Relaxed structures: ScV2N2Br

A uniaxial stress strained ScV2N2Br along [1-100]. Positive strain is tensile. Indices refer to the conventional cell of the ordered crystal (P-6m2). The atoms and the rest of the lattice relaxed, so that the only stress is the imposed one.

ScV2N2Br (P-6m2), relaxed in optB88-vdW (VASP):
{"group": "P-6m2", "cell": {"a": 3.119, "c": 9.381}, "sites": [["Br", "1c", "1/3", "2/3", 0], ["N", "2i", "2/3", "1/3", 0.3473], ["Sc", "1b", 0, 0, 0.5], ["V", "2h", "1/3", "2/3", 0.2547]]}

ScV2N2Br (P-6m2), relaxed in r2SCAN+rVV10 (VASP):
{"group": "P-6m2", "cell": {"a": 3.105, "c": 9.321}, "sites": [["Br", "1c", "1/3", "2/3", 0], ["N", "2i", "2/3", "1/3", 0.3459], ["Sc", "1b", 0, 0, 0.5], ["V", "2h", "1/3", "2/3", 0.2534]]}

ScV2N2Br (P-6m2), relaxed in PW91 (SIESTA):
{"group": "P-6m2", "cell": {"a": 3.117, "c": 9.418}, "sites": [["Br", "1c", "1/3", "2/3", 0], ["N", "2i", "2/3", "1/3", 0.3474], ["Sc", "1b", 0, 0, 0.5], ["V", "2h", "1/3", "2/3", 0.2542]]}

ScV2N2Br (P-6m2), +1.5% uniaxial strain along [1-100], relaxed in PBEsol (Quantum ESPRESSO):
{"group": "Amm2", "cell": {"a": 9.255, "b": 3.062, "c": 5.395}, "sites": [["Br", "2a", 0, 0, 0.6655], ["N", "4c", 0.3471, 0, 0.3341], ["Sc", "2b", 0.5, 0, 0.9999], ["V", "4c", 0.2539, 0, 0.6665]]}

ScV2N2Br (P-6m2), +1.5% uniaxial strain along [1-100], relaxed in optB88-vdW (VASP):
{"group": "Amm2", "cell": {"a": 9.354, "b": 3.112, "c": 5.484}, "sites": [["Br", "2a", 0, 0, 0.6634], ["N", "4c", 0.3468, 0, 0.3345], ["Sc", "2b", 0.5, 0, 0.0001], ["V", "4c", 0.2556, 0, 0.6671]]}

ScV2N2Br (P-6m2), +1.5% uniaxial strain along [1-100], relaxed in PW91 (SIESTA):
{"group": "Amm2", "cell": {"a": 9.392, "b": 3.109, "c": 5.48}, "sites": [["Br", "2a", 0, 0, 0.6639], ["N", "4c", 0.3469, 0, 0.3344], ["Sc", "2b", 0.5, 0, 0.9998], ["V", "4c", 0.255, 0, 0.6671]]}

ScV2N2Br (P-6m2), +3% uniaxial strain along [1-100], relaxed in PBEsol (Quantum ESPRESSO):
{"group": "Amm2", "cell": {"a": 9.23, "b": 3.056, "c": 5.474}, "sites": [["Br", "2a", 0, 0, 0.6642], ["N", "4c", 0.3467, 0, 0.3349], ["Sc", "2b", 0.5, 0, 0.9995], ["V", "4c", 0.2548, 0, 0.6666]]}

ScV2N2Br (P-6m2), +3% uniaxial strain along [1-100], relaxed in optB88-vdW (VASP):
{"group": "Amm2", "cell": {"a": 9.329, "b": 3.105, "c": 5.565}, "sites": [["Br", "2a", 0, 0, 0.6615], ["N", "4c", 0.3463, 0, 0.3354], ["Sc", "2b", 0.5, 0, 0.9995], ["V", "4c", 0.2564, 0, 0.6674]]}

ScV2N2Br (P-6m2), +3% uniaxial strain along [1-100], relaxed in PW91 (SIESTA):
{"group": "Amm2", "cell": {"a": 9.367, "b": 3.102, "c": 5.56}, "sites": [["Br", "2a", 0, 0, 0.6619], ["N", "4c", 0.3464, 0, 0.3353], ["Sc", "2b", 0.5, 0, 0.9992], ["V", "4c", 0.2559, 0, 0.6675]]}

ScV2N2Br (P-6m2), +4.5% uniaxial strain along [1-100], relaxed in PBEsol (Quantum ESPRESSO):
{"group": "Amm2", "cell": {"a": 9.206, "b": 3.049, "c": 5.554}, "sites": [["Br", "2a", 0, 0, 0.661], ["N", "4c", 0.3462, 0, 0.336], ["Sc", "2b", 0.5, 0, 0.9989], ["V", "4c", 0.2556, 0, 0.6674]]}

ScV2N2Br (P-6m2), +4.5% uniaxial strain along [1-100], relaxed in optB88-vdW (VASP):
{"group": "Amm2", "cell": {"a": 9.307, "b": 3.097, "c": 5.646}, "sites": [["Br", "2a", 0, 0, 0.6601], ["N", "4c", 0.3458, 0, 0.3362], ["Sc", "2b", 0.5, 0, 0.9983], ["V", "4c", 0.2573, 0, 0.668]]}

ScV2N2Br (P-6m2), +4.5% uniaxial strain along [1-100], relaxed in r2SCAN+rVV10 (VASP):
{"group": "Amm2", "cell": {"a": 9.25, "b": 3.082, "c": 5.62}, "sites": [["Br", "2a", 0, 0, 0.6592], ["N", "4c", 0.3443, 0, 0.3361], ["Sc", "2b", 0.5, 0, 0.9981], ["V", "4c", 0.256, 0, 0.6685]]}

ScV2N2Br (P-6m2), +4.5% uniaxial strain along [1-100], relaxed in PW91 (SIESTA):
{"group": "Amm2", "cell": {"a": 9.345, "b": 3.095, "c": 5.641}, "sites": [["Br", "2a", 0, 0, 0.6593], ["N", "4c", 0.3459, 0, 0.3363], ["Sc", "2b", 0.5, 0, 0.9982], ["V", "4c", 0.2568, 0, 0.6683]]}

ScV2N2Br (P-6m2), +4.5% uniaxial strain along [1-100], other dimensions held, relaxed in PBEsol (Quantum ESPRESSO):
{"group": "Amm2", "cell": {"a": 9.283, "b": 3.069, "c": 5.554}, "sites": [["Br", "2a", 0, 0, 0.6623], ["N", "4c", 0.3461, 0, 0.3355], ["Sc", "2b", 0.5, 0, 0.9987], ["V", "4c", 0.2561, 0, 0.6674]]}

ScV2N2Br (P-6m2), +4.5% uniaxial strain along [1-100], other dimensions held, relaxed in optB88-vdW (VASP):
{"group": "Amm2", "cell": {"a": 9.38, "b": 3.119, "c": 5.646}, "sites": [["Br", "2a", 0, 0, 0.6622], ["N", "4c", 0.3457, 0, 0.3355], ["Sc", "2b", 0.5, 0, 0.998], ["V", "4c", 0.2579, 0, 0.6677]]}

ScV2N2Br (P-6m2), +4.5% uniaxial strain along [1-100], other dimensions held, relaxed in PW91 (SIESTA):
{"group": "Amm2", "cell": {"a": 9.418, "b": 3.117, "c": 5.641}, "sites": [["Br", "2a", 0, 0, 0.662], ["N", "4c", 0.3458, 0, 0.3355], ["Sc", "2b", 0.5, 0, 0.9978], ["V", "4c", 0.2575, 0, 0.6679]]}
